Relaxed structures: Pnma NiSi(111) on I4/mmm Bi2O2Se(101)

2 cells of NiSi(111) on 3 of Bi2O2Se(101), with [01-1] along [1-1-1]; the film is strained by +3.4% and −4.8% in the plane and +0.7% along its normal. The learned potential PET-MAD placed the film on the substrate, for up to three pairs of terminations. DFT then relaxed up to 6 Å on each side of the interface, with the rest of the substrate held and the rest of the film rigid, and the same atoms of each slab alone.

The interface (36 Bi, 40 Ni, 36 O, 18 Se and 40 Si atoms), relaxed in r2SCAN+rVV10:
170
Lattice="1.9422 6.4131 0 -9.7112 6.4131 0 0 0 48" pbc="T T F"
Bi -0.015 1.358 7.047
Bi -5.842 7.771 7.047
Bi -1.958 7.771 7.047
O -1.944 2.594 7.223
O -7.77 9.007 7.223
O -3.886 9.007 7.223
Se -7.763 5.837 8.147
Se -3.879 5.837 8.147
Se 0.006 5.837 8.147
O -0.001 2.232 9.026
O -5.827 8.645 9.026
O -1.943 8.645 9.026
Bi -1.945 3.426 9.235
Bi -7.772 9.839 9.235
Bi -3.887 9.839 9.235
Bi -0.001 0.46 10.621
Bi -5.828 6.873 10.621
Bi -1.943 6.873 10.621
O -1.942 1.754 10.906
O -7.769 8.167 10.906
O -3.884 8.167 10.906
Se -3.884 4.706 11.827
Se 0 4.706 11.827
Se -5.827 11.119 11.827
O 0 1.205 12.752
O -5.827 7.618 12.752
O -1.942 7.618 12.752
Bi -1.942 2.407 13.134
Bi -7.769 8.82 13.134
Bi -3.885 8.82 13.134
Bi -5.827 5.828 14.222
Bi -1.942 5.828 14.222
Bi -7.769 12.241 14.222
O -7.769 7.03 14.604
O -3.885 7.03 14.604
O 0 7.03 14.604
Se -3.885 3.529 15.529
Se 0 3.529 15.529
Se -5.827 9.942 15.529
O 0 0.029 16.455
O -5.827 6.442 16.455
O -1.942 6.442 16.455
Bi -7.769 7.644 16.837
Bi -3.884 7.644 16.837
Bi 0 7.644 16.837
Bi -5.827 4.652 17.924
Bi -1.942 4.652 17.924
Bi -7.769 11.065 17.924
O -7.769 5.854 18.306
O -3.884 5.854 18.306
O 0 5.854 18.306
Se 0 2.353 19.231
Se -5.827 8.766 19.231
Se -1.942 8.766 19.231
O -5.827 5.265 20.157
O -1.942 5.265 20.157
O -7.769 11.678 20.157
Bi -7.769 6.467 20.539
Bi -3.885 6.467 20.539
Bi 0 6.467 20.539
Bi -1.942 3.475 21.626
Bi -7.769 9.888 21.626
Bi -3.885 9.888 21.626
O -3.884 4.677 22.008
O 0 4.677 22.008
O -5.827 11.09 22.008
Se -0.01 1.191 22.921
Se -5.828 7.552 22.885
Se -1.955 7.571 22.909
O -5.881 4.154 23.84
O -7.764 10.592 23.817
O -1.934 4.191 23.861
Bi -3.984 5.377 24.105
Bi 0.07 5.376 24.097
Bi -7.769 5.393 24.155
Bi -1.927 2.561 25.421
O -3.956 3.565 25.535
O 0.034 3.647 25.599
Bi -7.789 8.854 25.631
Bi -3.925 8.892 25.578
O -5.844 10.083 25.759
Se -5.978 6.58 26.602
Se 0.009 0.334 26.965
O -1.947 3.632 27.293
O -3.866 9.727 27.614
Bi -3.834 4.78 27.664
O -7.911 9.78 27.653
Bi -0.037 4.653 27.767
Bi -5.709 11.035 27.88
Se -1.934 7.317 28.017
Ni -9.503 6.485 29.319
Ni -2.734 9.259 29.316
Ni -7.992 9.879 29.639
Ni -3.239 6.635 29.809
Si -1.208 5.995 30.382
Si -6.108 8.963 30.351
Ni -0.75 3.73 30.544
Si -4.377 4.841 30.542
Si 0.539 1.841 30.642
Si -2.836 2.835 30.582
Si -7.79 6.056 30.672
Ni -5.645 6.732 30.721
Si 1.071 5.22 30.917
Ni -4.502 10.559 30.903
Ni -1.519 1.037 31.002
Si -3.907 8.328 31.09
Ni -6.792 10.638 31.848
Ni -2.546 4.83 31.945
Ni -1.909 7.533 31.913
Ni -7.391 7.972 32.086
Si -0.569 3.925 32.791
Si -5.414 7.116 32.9
Ni 0.02 1.708 33.029
Ni -4.848 4.902 32.993
Si -3.471 3.054 33.173
Si -8.364 6.192 33.2
Si -0.111 7.295 33.237
Si -4.974 10.456 33.176
Ni 1.21 5.406 33.325
Ni -3.615 8.594 33.404
Si -3.097 6.358 33.562
Si -7.977 9.592 33.581
Ni -1.112 5.496 34.326
Ni -5.978 8.711 34.354
Ni -1.698 2.781 34.585
Ni -6.569 5.962 34.589
Si 0.276 1.875 35.345
Si -4.58 5.081 35.345
Ni -4.035 2.862 35.543
Ni -8.89 6.069 35.543
Si 0.681 5.247 35.694
Si -0.749 7.402 35.726
Si -4.175 8.454 35.694
Si -5.605 10.609 35.726
Ni -2.833 6.582 35.877
Ni -7.689 9.788 35.877
Si -2.287 4.364 36.074
Si -7.143 7.57 36.074
Ni -0.302 3.482 36.833
Ni -5.158 6.689 36.833
Ni -0.89 0.738 37.054
Ni -5.745 3.945 37.054
Si -3.773 3.073 37.852
Si -8.628 6.279 37.852
Ni -1.284 7.274 37.99
Ni -6.14 10.48 37.99
Si 0.065 5.397 38.242
Si -3.35 6.45 38.211
Si -4.79 8.604 38.242
Si -8.206 9.656 38.211
Ni -2.011 4.544 38.386
Ni -6.867 7.75 38.386
Si -1.472 2.319 38.55
Si -6.328 5.525 38.55
Ni -4.33 4.668 39.32
Ni -9.186 7.875 39.32
Ni -2.967 8.342 39.587
Ni -7.822 11.549 39.587
Si -1.063 7.489 40.383
Si -5.919 10.695 40.383
Ni -0.38 5.266 40.526
Ni -5.235 8.473 40.526
Ni -1.257 2.707 40.746
Ni -6.112 5.914 40.746
Si 0.937 3.356 40.761
Si -2.493 4.638 40.791
Si -3.919 6.563 40.761
Si -7.349 7.845 40.791
Si 1.199 6.869 40.977
Si -3.657 10.076 40.977

The strained slab of Pnma NiSi(111) alone (40 Ni and 40 Si atoms), relaxed in r2SCAN+rVV10:
80
Lattice="1.9422 6.4131 0 -9.7112 6.4131 0 0 0 25.6" pbc="T T F"
Ni -2.843 9.253 7.131
Ni -7.699 12.46 7.131
Ni -3.278 6.677 7.475
Ni -8.134 9.883 7.475
Si -1.272 5.875 7.73
Si -6.128 9.082 7.73
Si 0.419 1.672 7.974
Si -4.436 4.878 7.974
Si -2.906 2.846 8.192
Ni -0.813 3.586 8.242
Si -7.762 6.052 8.192
Ni -5.668 6.792 8.242
Ni 0.31 7.402 8.489
Ni -4.546 10.608 8.489
Si 0.809 5.149 8.71
Si -4.047 8.356 8.71
Ni -1.987 7.54 9.403
Ni -6.842 10.746 9.403
Ni -2.635 4.84 9.489
Ni -7.491 8.047 9.489
Si -0.702 3.945 10.436
Si -5.558 7.151 10.436
Ni -0.065 1.748 10.536
Ni -4.921 4.954 10.536
Si -3.569 3.072 10.725
Si -8.425 6.278 10.725
Si -0.198 7.306 10.733
Si -5.053 10.513 10.733
Ni 1.149 5.419 10.961
Ni -3.707 8.625 10.961
Si -3.177 6.393 11.081
Si -8.033 9.599 11.081
Ni -1.203 5.55 11.899
Ni -6.059 8.757 11.899
Ni -1.789 2.793 12.149
Ni -6.645 6 12.149
Si 0.193 1.916 12.889
Si -4.663 5.122 12.889
Ni -4.118 2.903 13.086
Ni -8.974 6.11 13.086
Si 0.598 5.288 13.237
Si -4.258 8.495 13.237
Si -0.833 7.443 13.269
Si -5.688 10.65 13.269
Ni -2.916 6.622 13.42
Ni -7.772 9.829 13.42
Si -2.371 4.404 13.617
Si -7.226 7.611 13.617
Ni -0.385 3.523 14.376
Ni -5.241 6.73 14.376
Ni -0.973 0.779 14.597
Ni -5.829 3.986 14.597
Si -3.856 3.113 15.395
Si -8.711 6.32 15.395
Ni -1.367 7.315 15.533
Ni -6.223 10.521 15.533
Si -0.018 5.438 15.785
Si -3.433 6.491 15.754
Si -4.873 8.645 15.785
Si -8.289 9.697 15.754
Ni -2.095 4.585 15.929
Ni -6.95 7.791 15.929
Si -1.556 2.36 16.093
Si -6.411 5.566 16.093
Ni 0.442 1.502 16.863
Ni -4.413 4.709 16.863
Ni -3.05 8.383 17.131
Ni -7.906 11.59 17.131
Si -1.146 7.53 17.927
Si -6.002 10.736 17.927
Ni -0.463 5.307 18.069
Ni -5.318 8.514 18.069
Ni -1.34 2.748 18.289
Si 0.853 3.397 18.305
Si -2.576 4.679 18.334
Ni -6.196 5.955 18.289
Si -4.002 6.604 18.305
Si -7.432 7.886 18.334
Si 1.115 6.91 18.52
Si -3.74 10.117 18.52

The interface (36 Bi, 40 Ni, 36 O, 18 Se and 40 Si atoms), relaxed in r2SCAN+rVV10:
170
Lattice="1.9422 6.4131 0 -9.7112 6.4131 0 0 0 48" pbc="T T F"
Bi -0.015 1.358 6.949
Bi -5.842 7.771 6.949
Bi -1.958 7.771 6.949
O -1.944 2.594 7.126
O -7.77 9.007 7.126
O -3.886 9.007 7.126
Se -7.763 5.837 8.05
Se -3.879 5.837 8.05
Se 0.006 5.837 8.05
O -0.001 2.232 8.929
O -5.827 8.645 8.929
O -1.943 8.645 8.929
Bi -1.945 3.426 9.138
Bi -7.772 9.839 9.138
Bi -3.887 9.839 9.138
Bi -0.001 0.46 10.524
Bi -5.828 6.873 10.524
Bi -1.943 6.873 10.524
O -1.942 1.754 10.809
O -7.769 8.167 10.809
O -3.884 8.167 10.809
Se -3.884 4.706 11.73
Se 0 4.706 11.73
Se -5.827 11.119 11.73
O 0 1.205 12.655
O -5.827 7.618 12.655
O -1.942 7.618 12.655
Bi -1.942 2.407 13.037
Bi -7.769 8.82 13.037
Bi -3.885 8.82 13.037
Bi -5.827 5.828 14.124
Bi -1.942 5.828 14.124
Bi -7.769 12.241 14.124
O -7.769 7.03 14.506
O -3.885 7.03 14.506
O 0 7.03 14.506
Se -3.885 3.529 15.432
Se 0 3.529 15.432
Se -5.827 9.942 15.432
O 0 0.029 16.357
O -5.827 6.442 16.357
O -1.942 6.442 16.357
Bi -7.769 7.644 16.739
Bi -3.884 7.644 16.739
Bi 0 7.644 16.739
Bi -5.827 4.652 17.826
Bi -1.942 4.652 17.826
Bi -7.769 11.065 17.826
O -7.769 5.854 18.208
O -3.884 5.854 18.208
O 0 5.854 18.208
Se 0 2.353 19.134
Se -5.827 8.766 19.134
Se -1.942 8.766 19.134
O -5.827 5.265 20.059
O -1.942 5.265 20.059
O -7.769 11.678 20.059
Bi -7.769 6.467 20.441
Bi -3.885 6.467 20.441
Bi 0 6.467 20.441
Bi -1.942 3.475 21.529
Bi -7.769 9.888 21.529
Bi -3.885 9.888 21.529
O -3.884 4.677 21.91
O 0 4.677 21.91
O -5.827 11.09 21.91
Se 0.015 1.135 22.756
Se -5.754 7.648 22.86
Se -1.982 7.642 22.902
O -5.814 4.109 23.702
O -1.985 4.141 23.793
O -7.758 10.572 23.755
Bi -3.93 5.308 24.071
Bi 0.032 5.336 24.065
Bi -7.81 5.397 24.087
Bi -3.92 8.776 25.133
Bi -7.788 8.83 25.411
Bi -2.007 2.488 25.496
O -0.019 3.583 25.512
O -5.718 10.005 25.603
O -4.017 3.636 25.666
Se 0.023 0.13 26.423
Se -5.795 6.516 26.527
Se -1.871 6.885 27.215
O -7.782 9.71 27.342
O -1.949 3.416 27.433
Bi -6.002 11.047 27.65
Bi 0.007 4.569 27.687
Bi -3.873 4.713 27.765
O -3.889 9.833 28.201
Ni -1.178 7.369 29.408
Si -3.982 9.809 29.861
Si 0.793 6.601 30.075
Ni -6.108 10.48 30.15
Si -7.238 8.629 30.194
Si -5.667 6.848 30.326
Ni 1.249 4.334 30.43
Ni -3.527 7.532 30.417
Si -0.891 3.684 30.455
Si -2.22 5.661 30.45
Ni -4.33 4.968 30.611
Ni 0.405 1.784 30.661
Si -3.787 2.706 30.764
Si -8.567 6.098 30.771
Ni -1.848 1.89 31.555
Ni -6.593 5.16 31.587
Ni -5.305 8.786 31.683
Ni -0.417 5.583 31.889
Si -3.384 7.909 32.601
Si -8.14 11.129 32.6
Ni -7.622 8.899 32.738
Ni -2.774 5.702 32.774
Si -0.004 1.644 32.923
Si -4.849 4.883 32.942
Si -6.23 7.051 32.911
Si -1.439 3.801 32.966
Ni -3.525 2.987 33.097
Ni -8.325 6.193 33.134
Si -1.023 7.193 33.33
Si -5.844 10.36 33.257
Ni 0.972 6.289 34.095
Ni -3.886 9.513 34.084
Ni 0.38 3.561 34.317
Ni -4.47 6.765 34.35
Si -2.492 5.877 35.086
Si -7.348 9.083 35.086
Ni -1.947 3.658 35.284
Ni -6.803 6.864 35.284
Si -4.03 2.836 35.435
Si -8.885 6.043 35.435
Si -0.604 1.785 35.467
Si -5.46 4.991 35.467
Ni -0.746 7.377 35.618
Ni -5.601 10.584 35.618
Si -0.2 5.159 35.815
Si -5.056 8.366 35.815
Ni -3.075 7.485 36.557
Ni -7.931 10.692 36.557
Ni -3.659 4.73 36.801
Ni -8.514 7.936 36.801
Si -1.677 3.885 37.591
Si -6.533 7.092 37.591
Ni -1.136 1.656 37.754
Ni -5.991 4.863 37.754
Si -1.267 7.241 37.947
Si -2.722 9.382 37.935
Si -6.123 10.447 37.947
Si -7.577 12.588 37.935
Ni 0.064 5.342 38.146
Ni -4.792 8.549 38.146
Si 0.627 3.115 38.266
Si -4.228 6.322 38.266
Ni -2.258 5.488 39.084
Ni -7.114 8.694 39.084
Ni -2.87 2.767 39.267
Ni -7.725 5.973 39.267
Si -0.958 1.895 40.129
Si -5.813 5.101 40.129
Ni 1.668 6.134 40.21
Ni -3.188 9.341 40.21
Ni 0.788 3.593 40.429
Ni -4.067 6.8 40.429
Si -1.902 7.439 40.462
Si -6.757 10.646 40.462
Si -0.417 5.609 40.646
Si -5.273 8.816 40.646
Si -3.59 4.533 40.786
Si -8.446 7.739 40.786
Ni -1.567 3.805 41.088
Ni -6.423 7.011 41.088

The strained slab of Pnma NiSi(111) alone (40 Ni and 40 Si atoms), relaxed in r2SCAN+rVV10:
80
Lattice="1.9422 6.4131 0 -9.7112 6.4131 0 0 0 25.6" pbc="T T F"
Ni -1.147 7.289 7.125
Ni -6.002 10.495 7.125
Si 0.882 6.575 7.377
Si -3.974 9.781 7.377
Si -2.326 5.503 7.579
Si -7.181 8.71 7.579
Si -0.819 3.668 7.756
Si -5.675 6.875 7.756
Ni -3.51 7.52 7.807
Ni -8.366 10.727 7.807
Ni 0.458 1.763 8.027
Ni -4.398 4.97 8.027
Si -3.722 2.78 8.094
Si -8.578 5.987 8.094
Ni -1.798 1.929 8.957
Ni -6.654 5.136 8.957
Ni -0.462 5.626 9.116
Ni -5.317 8.832 9.116
Si -3.369 7.956 9.963
Si -8.225 11.162 9.963
Ni -2.781 5.734 10.094
Ni -7.637 8.941 10.094
Si -0.003 1.695 10.289
Si -1.426 3.854 10.288
Si -4.859 4.901 10.289
Si -6.281 7.06 10.288
Ni -3.514 3.015 10.477
Ni -8.369 6.222 10.477
Si -1.042 7.2 10.648
Si -5.897 10.406 10.648
Ni 0.946 6.341 11.443
Ni -3.909 9.548 11.443
Ni 0.363 3.601 11.693
Ni -4.492 6.808 11.693
Si -2.515 5.924 12.436
Si -7.371 9.131 12.436
Ni -1.97 3.705 12.633
Ni -6.826 6.912 12.633
Si -0.627 1.832 12.816
Si -4.053 2.883 12.785
Si -5.483 5.039 12.816
Si -8.908 6.09 12.785
Ni -0.769 7.424 12.968
Ni -5.624 10.631 12.968
Si -0.223 5.206 13.164
Si -5.079 8.413 13.164
Ni -3.098 7.532 13.907
Ni -7.954 10.739 13.907
Ni -3.682 4.777 14.15
Ni -8.537 7.984 14.15
Si -1.7 3.933 14.94
Si -6.556 7.139 14.94
Ni -1.159 1.704 15.104
Ni -6.014 4.91 15.104
Si -1.29 7.288 15.296
Si -2.745 9.429 15.285
Si -6.146 10.495 15.296
Si -7.601 12.636 15.285
Ni 0.041 5.389 15.496
Ni -4.815 8.596 15.496
Si 0.604 3.163 15.616
Si -4.252 6.369 15.616
Ni -2.281 5.535 16.433
Ni -7.137 8.742 16.433
Ni -2.893 2.814 16.617
Ni -7.748 6.02 16.617
Si -0.981 1.942 17.479
Si -5.836 5.149 17.479
Ni 1.645 6.181 17.56
Ni -3.211 9.388 17.56
Ni 0.765 3.64 17.778
Ni -4.09 6.847 17.778
Si -1.925 7.486 17.811
Si -6.781 10.693 17.811
Si -0.441 5.656 17.996
Si -5.296 8.863 17.996
Si -3.613 4.58 18.136
Si -8.469 7.787 18.136
Ni -1.59 3.852 18.438
Ni -6.446 7.059 18.438

The interface (36 Bi, 40 Ni, 36 O, 18 Se and 40 Si atoms), relaxed in r2SCAN+rVV10:
170
Lattice="1.9422 6.4131 0 -9.7112 6.4131 0 0 0 48" pbc="T T F"
Bi -0.015 1.358 6.714
Bi -5.842 7.771 6.714
Bi -1.958 7.771 6.714
O -1.944 2.594 6.89
O -7.77 9.007 6.89
O -3.886 9.007 6.89
Se -7.763 5.837 7.814
Se -3.879 5.837 7.814
Se 0.006 5.837 7.814
O -0.001 2.232 8.693
O -5.827 8.645 8.693
O -1.943 8.645 8.693
Bi -1.945 3.426 8.902
Bi -7.772 9.839 8.902
Bi -3.887 9.839 8.902
Bi -0.001 0.46 10.288
Bi -5.828 6.873 10.288
Bi -1.943 6.873 10.288
O -1.942 1.754 10.573
O -7.769 8.167 10.573
O -3.884 8.167 10.573
Se -3.884 4.706 11.494
Se 0 4.706 11.494
Se -5.827 11.119 11.494
O 0 1.205 12.419
O -5.827 7.618 12.419
O -1.942 7.618 12.419
Bi -1.942 2.407 12.801
Bi -7.769 8.82 12.801
Bi -3.885 8.82 12.801
Bi -5.827 5.828 13.888
Bi -1.942 5.828 13.888
Bi -7.769 12.241 13.888
O -7.769 7.03 14.27
O -3.885 7.03 14.27
O 0 7.03 14.27
Se -3.885 3.529 15.196
Se 0 3.529 15.196
Se -5.827 9.942 15.196
O 0 0.029 16.121
O -5.827 6.442 16.121
O -1.942 6.442 16.121
Bi -7.769 7.644 16.503
Bi -3.884 7.644 16.503
Bi 0 7.644 16.503
Bi -5.827 4.652 17.59
Bi -1.942 4.652 17.59
Bi -7.769 11.065 17.59
O -7.769 5.854 17.972
O -3.884 5.854 17.972
O 0 5.854 17.972
Se 0 2.353 18.898
Se -5.827 8.766 18.898
Se -1.942 8.766 18.898
O -5.827 5.265 19.823
O -1.942 5.265 19.823
O -7.769 11.678 19.823
Bi -7.769 6.467 20.205
Bi -3.885 6.467 20.205
Bi 0 6.467 20.205
Bi -1.942 3.475 21.293
Bi -7.769 9.888 21.293
Bi -3.885 9.888 21.293
O -3.884 4.677 21.674
O 0 4.677 21.674
O -5.827 11.09 21.674
Se -5.809 7.541 22.538
Se -0.072 1.216 22.643
Se -1.905 7.633 22.637
O -5.783 4.117 23.548
O -1.954 4.073 23.475
O -7.801 10.505 23.545
Bi -7.744 5.316 23.874
Bi 0.009 5.296 23.872
Bi -3.924 5.398 23.858
Bi -1.947 2.334 24.844
Bi -7.763 8.833 25.21
Bi -3.841 8.848 25.233
O -5.814 9.958 25.305
O -0.12 3.545 25.407
O -3.751 3.614 25.49
Se -5.815 6.466 26.174
Se -0.063 0.045 26.292
Se -1.941 6.4 26.375
O -7.783 9.648 27.191
O -3.864 9.708 27.197
Bi -3.951 4.606 27.475
Bi 0.171 4.598 27.451
Bi -5.782 10.919 27.5
O -2.16 3.208 28.146
Si -1.786 3.077 29.724
Si -6.653 6.194 29.825
Si -1.465 6.506 30.074
Ni 0.705 7.176 30.137
Si -2.953 8.39 30.075
Si -6.347 9.693 30.169
Ni -4.147 10.292 30.201
Si -7.677 11.792 30.165
Ni -0.084 4.603 30.339
Si 0.493 2.3 30.422
Ni -5.036 7.762 30.398
Si -4.375 5.527 30.499
Ni -2.411 4.744 31.254
Ni -7.3 7.938 31.306
Ni -2.998 2.029 31.43
Ni -7.833 5.179 31.604
Si -1.045 1.102 32.313
Si -5.842 4.327 32.347
Ni 1.474 5.297 32.501
Ni -3.372 8.509 32.481
Si -0.616 4.466 32.623
Si -1.993 6.644 32.63
Si -5.464 7.656 32.647
Si -6.886 9.805 32.695
Ni 0.72 2.593 32.826
Ni -4.076 5.797 32.875
Si -3.516 3.572 32.994
Si -8.409 6.797 33.043
Ni -1.569 2.686 33.828
Ni -6.426 5.892 33.845
Ni -0.225 6.37 34.058
Ni -5.071 9.581 34.067
Si -3.093 8.688 34.782
Si -7.956 11.895 34.792
Ni -2.542 6.465 35.019
Ni -7.397 9.672 35.019
Si 0.232 2.437 35.17
Si -1.198 4.592 35.202
Si -4.624 5.644 35.17
Si -6.054 7.799 35.202
Ni -3.282 3.772 35.353
Ni -8.138 6.978 35.353
Si -0.794 7.967 35.55
Si -5.65 11.173 35.55
Ni -0.753 0.676 36.289
Ni -5.609 3.883 36.289
Ni 0.604 4.324 36.535
Ni -4.251 7.531 36.535
Si -2.275 6.698 37.333
Si -7.13 9.904 37.333
Ni -1.732 4.462 37.498
Ni -6.587 7.669 37.498
Si -0.406 2.566 37.665
Si -3.808 3.625 37.69
Si -5.262 5.773 37.665
Si -8.663 6.831 37.69
Ni -2.477 1.728 37.883
Ni -7.333 4.935 37.883
Si 0.065 5.932 37.978
Si -4.791 9.139 37.978
Ni -2.829 8.287 38.882
Ni -7.685 11.494 38.882
Ni -3.47 5.585 38.994
Ni -8.326 8.791 38.994
Si -1.448 4.758 39.784
Si -6.304 7.965 39.784
Ni -0.901 2.518 39.915
Ni -5.756 5.724 39.915
Si -4.482 3.854 40.197
Ni 0.214 6.33 40.169
Si -9.338 7.061 40.197
Ni -4.641 9.536 40.169
Si -1.025 8.248 40.374
Si -5.88 11.455 40.374
Si 0.703 4.051 40.589
Si -4.153 7.258 40.589
Ni -2.166 6.487 40.965
Ni -7.021 9.694 40.965
Ni -2.665 3.804 41.359
Ni -7.52 7.011 41.359

The strained slab of Pnma NiSi(111) alone (40 Ni and 40 Si atoms), relaxed in r2SCAN+rVV10:
80
Lattice="1.9422 6.4131 0 -9.7112 6.4131 0 0 0 25.6" pbc="T T F"
Si -1.731 3.007 6.983
Si -6.587 6.214 6.983
Si -1.493 6.531 7.271
Ni 0.692 7.166 7.293
Si -2.929 8.479 7.262
Si -6.349 9.738 7.271
Ni -4.164 10.373 7.293
Si -7.785 11.686 7.262
Ni -0.168 4.612 7.526
Ni -5.024 7.819 7.526
Si 0.505 2.344 7.626
Si -4.351 5.55 7.626
Ni -2.44 4.741 8.443
Ni -7.295 7.947 8.443
Ni -3.005 2.007 8.691
Ni -7.861 5.214 8.691
Si -1.02 1.119 9.471
Si -5.875 4.326 9.471
Ni 1.471 5.298 9.663
Ni -3.384 8.505 9.663
Si -0.615 4.452 9.784
Si -2.015 6.621 9.824
Si -5.471 7.659 9.784
Si -6.871 9.828 9.824
Ni 0.756 2.588 10.044
Ni -4.1 5.795 10.044
Si -3.553 3.581 10.185
Si -8.409 6.787 10.185
Ni -1.58 2.691 10.994
Ni -6.435 5.897 10.994
Ni -0.23 6.386 11.216
Ni -5.085 9.593 11.216
Si -3.107 8.702 11.954
Si -7.963 11.908 11.954
Ni -2.551 6.479 12.181
Ni -7.407 9.685 12.181
Si 0.222 2.45 12.332
Si -4.634 5.657 12.332
Si -1.208 4.606 12.364
Si -6.064 7.812 12.364
Ni -3.292 3.785 12.515
Ni -8.148 6.992 12.515
Si -0.804 7.98 12.712
Si -5.66 11.187 12.712
Ni -0.763 0.689 13.451
Ni -5.619 3.896 13.451
Ni 0.594 4.338 13.697
Ni -4.261 7.545 13.697
Si -2.285 6.711 14.495
Si -7.14 9.918 14.495
Ni -1.742 4.476 14.66
Ni -6.597 7.682 14.66
Si -0.416 2.58 14.827
Si -5.272 5.786 14.827
Si -3.817 3.638 14.852
Si -8.673 6.845 14.852
Ni -2.487 1.742 15.046
Ni -7.343 4.948 15.046
Si 0.055 5.946 15.14
Si -4.801 9.152 15.14
Ni -2.839 8.301 16.044
Ni -7.695 11.508 16.044
Ni -3.48 5.598 16.156
Ni -8.336 8.805 16.156
Si -1.458 4.772 16.946
Si -6.314 7.979 16.946
Ni -0.911 2.531 17.077
Ni -5.766 5.738 17.077
Ni 0.204 6.343 17.332
Ni -4.651 9.55 17.332
Si -4.492 3.868 17.359
Si -9.348 7.074 17.359
Si -1.035 8.261 17.536
Si -5.89 11.468 17.536
Si 0.693 4.064 17.751
Si -4.163 7.271 17.751
Ni -2.176 6.501 18.127
Ni -7.031 9.707 18.127
Ni -2.674 3.818 18.521
Ni -7.53 7.024 18.521
